Relaxed structures from a DFT study of these cases:
- dicarbonyl(cyclopentadienyl)cobalt adsorbed on Cu2O(100) with 5.6 bridging OH per nm² (a model of copper's native oxide)
- the reaction CoCp(CO)2 → Co(C5H5)(CO)* + CO (CoCp(CO)2 = dicarbonyl(cyclopentadienyl)cobalt) on Cu2O(100) with 5.6 bridging OH per nm² (a model of copper's native oxide)
- the reaction CoCp(CO)2 → C7H4CoO2* + H* (by C-H scission; CoCp(CO)2 = dicarbonyl(cyclopentadienyl)cobalt) on Cu2O(100) with 5.6 bridging OH per nm² (a model of copper's native oxide)
- the reaction O-H* + CoCp(CO)2 → O-Co(CO)2* + CpH (CoCp(CO)2 = dicarbonyl(cyclopentadienyl)cobalt) on Cu2O(100) with 5.6 bridging OH per nm² (a model of copper's native oxide)

They can include metastable forms and reference structures, such as a clean host or a free molecule. Learned potentials proposed many of the starting structures, and made any amorphous part.

A slab (C7CoCu64H21O42), relaxed in r2SCAN+rVV10 with the first 56 atoms held:
135
Lattice="11.9648 0 0 0 11.9648 0 0 0 30" pbc="T T F"
H 2.984 0.804 6.008
H 8.967 0.816 6.012
H 5.975 3.802 6.002
H 11.955 3.81 6.005
H 2.991 6.791 6.003
H 8.97 6.787 6
H -0.001 9.783 6.015
H 5.982 9.79 6.003
O 5.976 2.989 6.521
O 11.957 2.994 6.521
O 2.989 5.976 6.522
O 8.971 5.975 6.521
O 5.98 8.975 6.521
O 11.962 8.967 6.53
O 2.984 11.954 6.526
O 8.966 11.963 6.525
Cu 1.565 0.014 7.71
Cu 4.402 0.014 7.711
Cu 7.549 0.019 7.712
Cu 10.384 0.017 7.71
Cu 1.411 3.013 7.706
Cu 4.558 3.011 7.706
Cu 7.394 3.013 7.707
Cu 10.54 3.014 7.707
Cu 1.57 6.001 7.706
Cu 4.406 5.999 7.708
Cu 7.552 5.999 7.706
Cu 10.388 6.001 7.708
Cu 1.416 8.988 7.714
Cu 4.563 8.997 7.706
Cu 7.397 8.995 7.708
Cu 10.542 8.988 7.713
O 5.975 0.001 8.656
O 2.984 2.988 8.651
O 8.967 2.99 8.653
O 5.98 5.982 8.652
O 11.962 5.983 8.652
O 2.992 8.972 8.655
O 8.968 8.971 8.656
O 11.957 11.963 8.655
Cu 2.983 1.487 9.714
Cu 5.978 1.505 9.71
Cu 8.969 1.488 9.714
Cu 11.958 1.503 9.708
Cu 2.985 4.491 9.708
Cu 5.98 4.481 9.716
Cu 8.97 4.493 9.71
Cu 11.96 4.482 9.714
Cu 2.989 7.469 9.715
Cu 5.978 7.486 9.708
Cu 8.969 7.469 9.718
Cu 11.961 7.485 9.71
Cu 2.986 10.476 9.71
Cu 5.977 10.464 9.718
Cu 8.969 10.476 9.71
Cu 11.958 10.46 9.715
O 6.004 2.991 10.789
O 11.96 2.99 10.788
O 2.973 5.977 10.783
O 8.934 5.978 10.796
O 6.005 8.97 10.788
O 11.961 8.97 10.792
O 2.979 11.962 10.793
O 8.982 11.962 10.796
Cu 1.459 5.978 11.826
Cu 1.492 2.942 11.854
Cu 4.517 2.948 11.864
Cu 7.493 2.986 11.867
Cu 10.478 2.99 11.873
Cu 4.463 5.977 11.858
Cu 7.445 5.976 11.88
Cu 10.431 5.978 11.863
Cu 1.494 9.014 11.857
Cu 4.52 9.007 11.865
Cu 7.493 8.969 11.866
Cu 10.478 8.966 11.875
Cu 1.496 11.961 11.883
Cu 4.478 11.96 11.859
Cu 7.491 11.961 11.873
Cu 10.472 11.962 11.879
O 3.006 2.885 12.9
O 8.985 2.988 12.943
O 5.941 5.978 12.945
O 11.941 5.98 12.909
O 8.984 8.967 12.944
O 3.009 9.069 12.902
O 5.979 11.961 12.924
O 0.003 -0.001 12.955
Cu 6.028 4.375 13.849
Cu 2.911 4.488 13.774
Cu 2.911 7.464 13.773
Cu 6.032 7.58 13.849
Cu 3.017 1.369 13.926
Cu 9.01 1.411 13.884
Cu 0.003 1.571 13.905
Cu 6.046 1.563 13.879
Cu 11.953 4.413 13.871
Cu 8.963 4.567 13.884
Cu 8.963 7.388 13.884
Cu 11.953 7.547 13.87
Cu 0.001 10.39 13.903
Cu 6.049 10.394 13.878
Cu 9.01 10.546 13.883
Cu 3.018 10.586 13.926
O 2.729 5.976 14.825
O 6.117 2.978 15.074
O 11.886 3.004 15.064
O 8.892 5.977 15.081
O 6.127 8.978 15.073
O 11.883 8.958 15.061
O 8.991 11.96 15.076
O 2.995 11.96 15.16
H 7.018 8.976 15.448
H 7.004 2.982 15.459
H 3.346 5.979 15.581
H 9.69 5.977 15.625
H 9.812 11.96 15.584
H 0.678 3.035 15.665
H 0.674 8.931 15.663
H 3.818 11.96 15.663
H 6.084 5.962 16.028
C 5.803 5.982 17.072
O 1.943 3.928 17.409
O 1.974 8.114 17.363
H 5.633 8.156 17.503
H 5.594 3.828 17.578
C 2.711 4.764 17.602
C 2.73 7.271 17.573
C 5.564 4.857 17.903
Co 3.863 6.012 17.855
C 5.585 7.139 17.863
C 5.269 5.321 19.235
C 5.282 6.726 19.21
H 5.068 7.384 20.037
H 5.042 4.697 20.084

A slab (C7CoCu64H21O42), relaxed in r2SCAN+rVV10 with the first 56 atoms held:
135
Lattice="11.9648 0 0 0 11.9648 0 0 0 30" pbc="T T F"
H 2.984 0.804 6.008
H 8.967 0.816 6.012
H 5.975 3.802 6.002
H 11.955 3.81 6.005
H 2.991 6.791 6.003
H 8.97 6.787 6
H -0.001 9.783 6.015
H 5.982 9.79 6.003
O 5.976 2.989 6.521
O 11.957 2.994 6.521
O 2.989 5.976 6.522
O 8.971 5.975 6.521
O 5.98 8.975 6.521
O 11.962 8.967 6.53
O 2.984 11.954 6.526
O 8.966 11.963 6.525
Cu 1.565 0.014 7.71
Cu 4.402 0.014 7.711
Cu 7.549 0.019 7.712
Cu 10.384 0.017 7.71
Cu 1.411 3.013 7.706
Cu 4.558 3.011 7.706
Cu 7.394 3.013 7.707
Cu 10.54 3.014 7.707
Cu 1.57 6.001 7.706
Cu 4.406 5.999 7.708
Cu 7.552 5.999 7.706
Cu 10.388 6.001 7.708
Cu 1.416 8.988 7.714
Cu 4.563 8.997 7.706
Cu 7.397 8.995 7.708
Cu 10.542 8.988 7.713
O 5.975 0.001 8.656
O 2.984 2.988 8.651
O 8.967 2.99 8.653
O 5.98 5.982 8.652
O 11.962 5.983 8.652
O 2.992 8.972 8.655
O 8.968 8.971 8.656
O 11.957 11.963 8.655
Cu 2.983 1.487 9.714
Cu 5.978 1.505 9.71
Cu 8.969 1.488 9.714
Cu 11.958 1.503 9.708
Cu 2.985 4.491 9.708
Cu 5.98 4.481 9.716
Cu 8.97 4.493 9.71
Cu 11.96 4.482 9.714
Cu 2.989 7.469 9.715
Cu 5.978 7.486 9.708
Cu 8.969 7.469 9.718
Cu 11.961 7.485 9.71
Cu 2.986 10.476 9.71
Cu 5.977 10.464 9.718
Cu 8.969 10.476 9.71
Cu 11.958 10.46 9.715
O 0.014 2.99 10.787
O 5.955 2.991 10.788
O 2.988 5.976 10.791
O 8.961 5.978 10.79
O 0.002 8.97 10.793
O 5.975 8.97 10.79
O 2.989 11.962 10.792
O 8.97 11.962 10.794
Cu 7.456 2.958 11.843
Cu 10.48 2.954 11.848
Cu 10.474 5.983 11.834
Cu 1.505 0.001 11.875
Cu 10.467 -0.001 11.865
Cu 1.495 2.984 11.878
Cu 4.482 2.99 11.885
Cu 1.49 5.977 11.857
Cu 4.47 5.983 11.88
Cu 7.467 5.984 11.864
Cu 1.495 8.969 11.868
Cu 4.494 8.964 11.875
Cu 7.466 8.999 11.862
Cu 10.476 9.001 11.87
Cu 4.479 11.954 11.869
Cu 7.48 11.954 11.873
O 0.003 0.014 12.932
O 8.964 2.91 12.887
O 5.973 5.992 12.939
O 11.956 5.98 12.918
O 2.996 8.965 12.935
O 8.967 9.048 12.922
O 5.977 11.95 12.935
O 2.989 2.978 12.952
Cu 9.073 4.526 13.749
Cu 9.047 7.452 13.816
Cu 3.012 1.405 13.894
Cu 8.999 1.374 13.89
Cu 6.014 1.561 13.875
Cu 11.944 1.581 13.889
Cu 6.008 4.408 13.865
Cu 11.932 4.403 13.867
Cu 2.907 4.556 13.885
Cu 2.921 7.396 13.885
Cu 0.002 7.562 13.859
Cu 6.017 7.553 13.903
Cu 0.023 10.406 13.878
Cu 5.999 10.384 13.894
Cu 3.007 10.538 13.881
Cu 8.988 10.588 13.917
O 9.237 5.969 14.881
O 8.979 0.013 15.143
O 6.033 2.986 15.053
O 11.879 2.996 15.08
O 2.777 5.977 15.052
O 5.976 8.971 15.084
O 11.96 8.982 15.051
O 2.997 11.95 15.078
H 6.886 3.015 15.505
H 9.814 0.003 15.628
H 0.725 3.005 15.604
H 8.554 5.897 15.571
H 0.814 8.969 15.562
H 6.769 8.986 15.635
H 3.822 11.942 15.579
H 3.513 5.949 15.677
H 9.087 3.218 16.206
O 4.906 5.353 17.086
C 8.921 3.623 17.196
H 10.491 5.183 17.329
C 6.031 5.285 17.319
O 7.902 8.09 17.386
C 7.831 6.949 17.521
Co 7.693 5.252 17.741
C 9.682 4.646 17.8
H 7.142 2.502 17.958
C 7.911 3.24 18.13
C 9.181 4.856 19.136
C 8.099 3.979 19.345
H 9.559 5.581 19.839
H 7.495 3.901 20.234

A slab (C7CoCu64H21O42), relaxed in r2SCAN+rVV10 with the first 56 atoms held:
135
Lattice="11.9648 0 0 0 11.9648 0 0 0 30" pbc="T T F"
H 2.984 0.804 6.008
H 8.967 0.816 6.012
H 5.975 3.802 6.002
H 11.955 3.81 6.005
H 2.991 6.791 6.003
H 8.97 6.787 6
H -0.001 9.783 6.015
H 5.982 9.79 6.003
O 5.976 2.989 6.521
O 11.957 2.994 6.521
O 2.989 5.976 6.522
O 8.971 5.975 6.521
O 5.98 8.975 6.521
O 11.962 8.967 6.53
O 2.984 11.954 6.526
O 8.966 11.963 6.525
Cu 1.565 0.014 7.71
Cu 4.402 0.014 7.711
Cu 7.549 0.019 7.712
Cu 10.384 0.017 7.71
Cu 1.411 3.013 7.706
Cu 4.558 3.011 7.706
Cu 7.394 3.013 7.707
Cu 10.54 3.014 7.707
Cu 1.57 6.001 7.706
Cu 4.406 5.999 7.708
Cu 7.552 5.999 7.706
Cu 10.388 6.001 7.708
Cu 1.416 8.988 7.714
Cu 4.563 8.997 7.706
Cu 7.397 8.995 7.708
Cu 10.542 8.988 7.713
O 5.975 0.001 8.656
O 2.984 2.988 8.651
O 8.967 2.99 8.653
O 5.98 5.982 8.652
O 11.962 5.983 8.652
O 2.992 8.972 8.655
O 8.968 8.971 8.656
O 11.957 11.963 8.655
Cu 2.983 1.487 9.714
Cu 5.978 1.505 9.71
Cu 8.969 1.488 9.714
Cu 11.958 1.503 9.708
Cu 2.985 4.491 9.708
Cu 5.98 4.481 9.716
Cu 8.97 4.493 9.71
Cu 11.96 4.482 9.714
Cu 2.989 7.469 9.715
Cu 5.978 7.486 9.708
Cu 8.969 7.469 9.718
Cu 11.961 7.485 9.71
Cu 2.986 10.476 9.71
Cu 5.977 10.464 9.718
Cu 8.969 10.476 9.71
Cu 11.958 10.46 9.715
O 6.005 2.991 10.789
O 11.96 2.99 10.787
O 2.975 5.977 10.784
O 8.936 5.978 10.796
O 6.004 8.97 10.788
O 11.959 8.97 10.791
O 2.979 11.962 10.793
O 8.981 11.962 10.796
Cu 1.462 5.98 11.827
Cu 1.492 2.942 11.854
Cu 4.518 2.949 11.864
Cu 7.494 2.987 11.866
Cu 10.478 2.991 11.872
Cu 4.464 5.978 11.858
Cu 7.447 5.978 11.88
Cu 10.433 5.979 11.863
Cu 1.492 9.016 11.856
Cu 4.518 9.008 11.864
Cu 7.491 8.969 11.868
Cu 10.476 8.967 11.875
Cu 1.496 11.961 11.882
Cu 4.478 11.961 11.859
Cu 7.49 11.96 11.873
Cu 10.471 11.962 11.878
O 3.006 2.889 12.899
O 8.986 2.989 12.942
O 5.944 5.98 12.945
O 11.943 5.983 12.91
O 8.982 8.969 12.944
O 3.006 9.072 12.901
O 5.978 11.96 12.925
O 0.003 0 12.954
Cu 2.914 4.491 13.774
Cu 2.915 7.467 13.773
Cu 6.026 7.585 13.847
Cu 3.012 1.373 13.926
Cu 9.007 1.411 13.883
Cu 0.005 1.572 13.904
Cu 6.053 1.563 13.877
Cu 6.035 4.379 13.852
Cu 11.952 4.415 13.871
Cu 8.969 4.567 13.883
Cu 8.967 7.391 13.885
Cu 11.955 7.55 13.871
Cu 0.003 10.392 13.903
Cu 6.043 10.393 13.881
Cu 9.007 10.547 13.884
Cu 3.014 10.59 13.925
O 2.735 5.98 14.824
O 6.13 2.979 15.072
O 11.884 3.005 15.062
O 8.903 5.978 15.08
O 6.114 8.979 15.076
O 11.889 8.96 15.063
O 8.988 11.962 15.076
O 2.99 -0.001 15.159
H 7.019 2.982 15.452
H 7.003 8.976 15.458
H 3.352 5.983 15.58
H 9.703 5.978 15.62
H 9.81 11.962 15.584
H 0.672 3.037 15.666
H 0.683 8.934 15.66
H 3.814 11.963 15.662
H 6.089 6.055 16.026
C 5.806 6.023 17.069
O 1.919 3.957 17.418
O 1.998 8.141 17.356
H 5.6 3.847 17.466
C 2.697 4.785 17.606
C 2.746 7.291 17.568
H 5.632 8.174 17.609
C 5.57 4.859 17.842
Co 3.865 6.02 17.853
C 5.585 7.141 17.919
C 5.271 5.258 19.195
C 5.285 6.663 19.244
H 5.042 4.591 20.011
H 5.073 7.278 20.104

A slab (C7CoCu64H21O42), relaxed in r2SCAN+rVV10 with the first 56 atoms held:
135
Lattice="11.9648 0 0 0 11.9648 0 0 0 30" pbc="T T F"
H 2.984 0.804 6.008
H 8.967 0.816 6.012
H 5.975 3.802 6.002
H 11.955 3.81 6.005
H 2.991 6.791 6.003
H 8.97 6.787 6
H -0.001 9.783 6.015
H 5.982 9.79 6.003
O 5.976 2.989 6.521
O 11.957 2.994 6.521
O 2.989 5.976 6.522
O 8.971 5.975 6.521
O 5.98 8.975 6.521
O 11.962 8.967 6.53
O 2.984 11.954 6.526
O 8.966 11.963 6.525
Cu 1.565 0.014 7.71
Cu 4.402 0.014 7.711
Cu 7.549 0.019 7.712
Cu 10.384 0.017 7.71
Cu 1.411 3.013 7.706
Cu 4.558 3.011 7.706
Cu 7.394 3.013 7.707
Cu 10.54 3.014 7.707
Cu 1.57 6.001 7.706
Cu 4.406 5.999 7.708
Cu 7.552 5.999 7.706
Cu 10.388 6.001 7.708
Cu 1.416 8.988 7.714
Cu 4.563 8.997 7.706
Cu 7.397 8.995 7.708
Cu 10.542 8.988 7.713
O 5.975 0.001 8.656
O 2.984 2.988 8.651
O 8.967 2.99 8.653
O 5.98 5.982 8.652
O 11.962 5.983 8.652
O 2.992 8.972 8.655
O 8.968 8.971 8.656
O 11.957 11.963 8.655
Cu 2.983 1.487 9.714
Cu 5.978 1.505 9.71
Cu 8.969 1.488 9.714
Cu 11.958 1.503 9.708
Cu 2.985 4.491 9.708
Cu 5.98 4.481 9.716
Cu 8.97 4.493 9.71
Cu 11.96 4.482 9.714
Cu 2.989 7.469 9.715
Cu 5.978 7.486 9.708
Cu 8.969 7.469 9.718
Cu 11.961 7.485 9.71
Cu 2.986 10.476 9.71
Cu 5.977 10.464 9.718
Cu 8.969 10.476 9.71
Cu 11.958 10.46 9.715
O 9.007 -0.001 10.781
O 6.14 2.991 10.791
O 11.913 2.987 10.796
O 2.926 5.976 10.778
O 8.954 5.982 10.798
O 6.024 8.971 10.787
O 11.88 8.967 10.792
O 2.935 11.962 10.787
Cu 1.508 2.945 11.787
Cu 4.603 2.966 11.802
Cu 1.42 5.927 11.834
Cu 4.454 5.952 11.795
Cu 1.441 8.945 11.815
Cu 4.47 8.968 11.78
Cu 4.47 11.961 11.803
Cu 7.508 11.954 11.833
Cu 7.607 3.043 11.932
Cu 7.491 6 11.908
Cu 7.493 8.944 11.908
Cu 10.43 8.92 11.929
Cu 1.447 11.916 11.875
Cu 10.45 11.921 11.909
Cu 10.482 3.041 11.962
Cu 10.357 5.945 11.978
O 5.986 0.01 12.846
O 3.059 2.929 12.797
O 2.964 8.947 12.841
O 11.91 5.865 12.943
O 5.935 5.961 12.874
O 8.959 8.879 13.02
O 11.933 11.861 12.981
O 9.045 3.171 13.102
Cu 5.769 7.587 13.733
Cu 3.076 1.375 13.787
Cu 6.012 1.56 13.823
Cu 0.331 4.279 13.799
Cu 6.019 4.36 13.789
Cu 3.074 4.494 13.769
Cu 3.017 7.356 13.776
Cu 0.232 7.47 13.787
Cu 5.813 10.412 13.791
Cu 3.012 10.522 13.803
Cu 8.842 10.525 13.834
Cu 0.23 1.467 13.884
Cu 8.934 1.516 13.883
Cu 8.711 4.902 13.916
Cu 0.166 10.28 13.894
Cu 8.694 7.269 14.009
O 8.73 0.032 14.95
O 3.029 5.918 14.948
O 5.499 8.989 14.9
O 0.464 2.893 15.029
O 6.021 2.967 15.022
O 3.021 11.941 14.999
O 0.305 8.829 15.056
H 1.347 2.854 15.419
H 6.874 2.95 15.473
H 10.252 3.671 15.451
H 3.835 5.942 15.481
H 1.166 8.831 15.493
H 3.835 11.909 15.517
H 6.22 8.925 15.565
H 9.395 11.906 15.642
H 10.623 8.413 15.804
H 11.597 5.969 15.883
C 7.029 6.061 16.146
Co 8.738 6.122 16.147
C 8.684 8.077 16.105
C 10.009 4.42 16.19
O 9.814 8.836 16.151
O 5.887 6.006 16.3
C 10.745 5.617 16.45
O 7.663 8.691 16.399
C 9.006 4.316 17.189
H 8.271 3.529 17.271
C 10.207 6.222 17.624
C 9.125 5.432 18.075
H 10.539 7.148 18.065
H 8.495 5.639 18.925

A slab (C7CoCu64H21O42), relaxed in r2SCAN+rVV10 with the first 56 atoms held:
135
Lattice="11.9648 0 0 0 11.9648 0 0 0 30" pbc="T T F"
H 2.984 0.804 6.008
H 8.967 0.816 6.012
H 5.975 3.802 6.002
H 11.955 3.81 6.005
H 2.991 6.791 6.003
H 8.97 6.787 6
H -0.001 9.783 6.015
H 5.982 9.79 6.003
O 5.976 2.989 6.521
O 11.957 2.994 6.521
O 2.989 5.976 6.522
O 8.971 5.975 6.521
O 5.98 8.975 6.521
O 11.962 8.967 6.53
O 2.984 11.954 6.526
O 8.966 11.963 6.525
Cu 1.565 0.014 7.71
Cu 4.402 0.014 7.711
Cu 7.549 0.019 7.712
Cu 10.384 0.017 7.71
Cu 1.411 3.013 7.706
Cu 4.558 3.011 7.706
Cu 7.394 3.013 7.707
Cu 10.54 3.014 7.707
Cu 1.57 6.001 7.706
Cu 4.406 5.999 7.708
Cu 7.552 5.999 7.706
Cu 10.388 6.001 7.708
Cu 1.416 8.988 7.714
Cu 4.563 8.997 7.706
Cu 7.397 8.995 7.708
Cu 10.542 8.988 7.713
O 5.975 0.001 8.656
O 2.984 2.988 8.651
O 8.967 2.99 8.653
O 5.98 5.982 8.652
O 11.962 5.983 8.652
O 2.992 8.972 8.655
O 8.968 8.971 8.656
O 11.957 11.963 8.655
Cu 2.983 1.487 9.714
Cu 5.978 1.505 9.71
Cu 8.969 1.488 9.714
Cu 11.958 1.503 9.708
Cu 2.985 4.491 9.708
Cu 5.98 4.481 9.716
Cu 8.97 4.493 9.71
Cu 11.96 4.482 9.714
Cu 2.989 7.469 9.715
Cu 5.978 7.486 9.708
Cu 8.969 7.469 9.718
Cu 11.961 7.485 9.71
Cu 2.986 10.476 9.71
Cu 5.977 10.464 9.718
Cu 8.969 10.476 9.71
Cu 11.958 10.46 9.715
O 8.94 0.002 10.771
O 6.086 2.989 10.801
O 11.809 2.988 10.789
O 3.07 5.976 10.78
O 8.987 5.981 10.804
O 6.008 8.97 10.789
O 11.892 8.968 10.793
O 2.98 11.961 10.786
Cu 1.404 2.947 11.768
Cu 4.524 2.959 11.79
Cu 1.546 5.949 11.795
Cu 1.452 8.941 11.817
Cu 4.48 8.946 11.817
Cu 1.46 11.928 11.821
Cu 4.492 11.941 11.834
Cu 7.462 11.946 11.845
Cu 4.571 5.939 11.852
Cu 7.532 5.974 11.923
Cu 10.47 5.987 11.89
Cu 7.474 8.904 11.907
Cu 10.422 8.944 11.908
Cu 10.409 11.917 11.854
Cu 7.505 3.112 11.99
Cu 10.377 3.085 11.965
O 2.949 2.92 12.766
O 0.061 5.931 12.866
O 2.962 8.926 12.863
O 5.985 11.932 12.91
O 11.917 11.877 12.878
O 6.036 5.904 12.972
O 8.948 8.874 12.999
O 8.954 3.287 13.135
Cu 2.958 4.484 13.749
Cu 2.952 1.362 13.76
Cu 0.069 1.479 13.807
Cu 0.115 4.328 13.778
Cu 5.695 4.303 13.849
Cu 2.967 7.331 13.789
Cu 0.12 7.507 13.83
Cu 5.728 7.511 13.82
Cu 0.141 10.327 13.832
Cu 5.803 10.357 13.837
Cu 2.964 10.516 13.798
Cu 8.837 10.532 13.792
Cu 5.772 1.513 13.867
Cu 8.891 1.624 13.898
Cu 9.42 7.302 13.968
Cu 9.339 4.915 14.073
O 8.688 0.073 14.856
O 0.21 2.899 14.969
O 2.885 5.89 14.967
O 5.51 8.941 14.965
O 2.913 11.938 14.993
O 5.502 2.892 15.055
O 0.272 8.928 15.052
H 4.59 2.849 15.371
H 1.086 2.87 15.375
H 1.157 8.933 15.441
H 3.685 5.903 15.509
H 3.732 11.917 15.505
H 6.269 8.857 15.576
H 9.269 11.952 15.62
O 7.084 5.231 15.746
C 8.207 5.538 15.684
H 10.696 8.887 15.865
H 0.615 5.499 16.015
Co 9.727 6.221 16.132
C 8.958 8.009 16.05
O 9.775 9.101 16.135
O 7.769 8.216 16.239
H 10.775 3.603 16.657
C 11.726 5.616 16.668
C 10.777 4.616 17.024
C 11.36 6.809 17.327
H 11.88 7.751 17.264
C 9.846 5.195 17.938
C 10.19 6.554 18.118
H 8.995 4.694 18.372
H 9.669 7.273 18.731

A slab (C7CoCu64H21O42), relaxed in r2SCAN+rVV10 with the first 56 atoms held:
135
Lattice="11.9648 0 0 0 11.9648 0 0 0 30" pbc="T T F"
H 2.984 0.804 6.008
H 8.967 0.816 6.012
H 5.975 3.802 6.002
H 11.955 3.81 6.005
H 2.991 6.791 6.003
H 8.97 6.787 6
H -0.001 9.783 6.015
H 5.982 9.79 6.003
O 5.976 2.989 6.521
O 11.957 2.994 6.521
O 2.989 5.976 6.522
O 8.971 5.975 6.521
O 5.98 8.975 6.521
O 11.962 8.967 6.53
O 2.984 11.954 6.526
O 8.966 11.963 6.525
Cu 1.565 0.014 7.71
Cu 4.402 0.014 7.711
Cu 7.549 0.019 7.712
Cu 10.384 0.017 7.71
Cu 1.411 3.013 7.706
Cu 4.558 3.011 7.706
Cu 7.394 3.013 7.707
Cu 10.54 3.014 7.707
Cu 1.57 6.001 7.706
Cu 4.406 5.999 7.708
Cu 7.552 5.999 7.706
Cu 10.388 6.001 7.708
Cu 1.416 8.988 7.714
Cu 4.563 8.997 7.706
Cu 7.397 8.995 7.708
Cu 10.542 8.988 7.713
O 5.975 0.001 8.656
O 2.984 2.988 8.651
O 8.967 2.99 8.653
O 5.98 5.982 8.652
O 11.962 5.983 8.652
O 2.992 8.972 8.655
O 8.968 8.971 8.656
O 11.957 11.963 8.655
Cu 2.983 1.487 9.714
Cu 5.978 1.505 9.71
Cu 8.969 1.488 9.714
Cu 11.958 1.503 9.708
Cu 2.985 4.491 9.708
Cu 5.98 4.481 9.716
Cu 8.97 4.493 9.71
Cu 11.96 4.482 9.714
Cu 2.989 7.469 9.715
Cu 5.978 7.486 9.708
Cu 8.969 7.469 9.718
Cu 11.961 7.485 9.71
Cu 2.986 10.476 9.71
Cu 5.977 10.464 9.718
Cu 8.969 10.476 9.71
Cu 11.958 10.46 9.715
O 0.004 2.99 10.787
O 6.003 2.991 10.79
O 2.974 5.976 10.787
O 8.955 5.978 10.795
O 6.003 8.97 10.788
O 11.948 8.969 10.793
O 2.972 11.962 10.792
O 8.977 11.962 10.79
Cu 1.489 8.994 11.848
Cu 4.505 8.993 11.848
Cu 4.473 0.005 11.855
Cu 7.488 0.003 11.866
Cu 1.5 2.959 11.855
Cu 4.516 2.966 11.865
Cu 7.495 2.987 11.865
Cu 10.488 2.985 11.872
Cu 1.473 5.981 11.851
Cu 4.471 5.973 11.856
Cu 7.466 5.978 11.876
Cu 10.446 5.982 11.871
Cu 7.485 8.967 11.875
Cu 10.472 8.963 11.888
Cu 10.462 11.948 11.872
Cu 1.486 11.952 11.878
O 5.979 0.025 12.912
O 3.008 2.926 12.911
O 8.991 2.98 12.935
O 5.961 5.972 12.935
O 11.948 5.983 12.931
O 3.001 9.028 12.895
O 11.954 11.943 12.946
O 8.975 8.963 12.953
Cu 2.971 4.517 13.816
Cu 2.957 7.422 13.782
Cu 3.019 1.39 13.91
Cu 9.014 1.407 13.883
Cu 0.021 1.562 13.876
Cu 6.035 1.584 13.877
Cu 0.038 4.404 13.87
Cu 6.033 4.404 13.887
Cu 8.988 4.552 13.882
Cu 8.957 7.388 13.894
Cu 0.079 7.551 13.889
Cu 5.952 7.554 13.868
Cu 0.07 10.376 13.901
Cu 5.976 10.42 13.859
Cu 8.991 10.539 13.892
Cu 3.004 10.575 13.886
O 2.869 5.977 14.924
O 5.917 8.996 15.026
O 0.045 2.985 15.059
O 6.086 2.988 15.085
O 8.922 5.963 15.071
O 0.112 8.959 15.086
O 2.969 11.959 15.114
O 8.984 11.96 15.074
H 0.887 2.965 15.532
H 6.954 2.982 15.51
H 3.618 6.013 15.546
H 9.717 5.982 15.617
H 0.947 8.965 15.572
H 6.711 8.977 15.576
H 3.774 11.933 15.646
H 9.801 11.949 15.588
H 4.378 3.855 16.527
O 3.034 8.69 16.924
C 3.648 7.783 17.28
H 2.102 5.066 17.359
O 7.092 7.604 17.371
C 4.212 4.368 17.465
C 6.058 7.124 17.527
Co 4.526 6.411 17.83
C 3.024 4.988 17.916
H 6.227 4.266 18.418
C 5.197 4.582 18.474
C 3.258 5.533 19.231
C 4.594 5.269 19.581
H 2.535 6.073 19.822
H 5.09 5.563 20.492
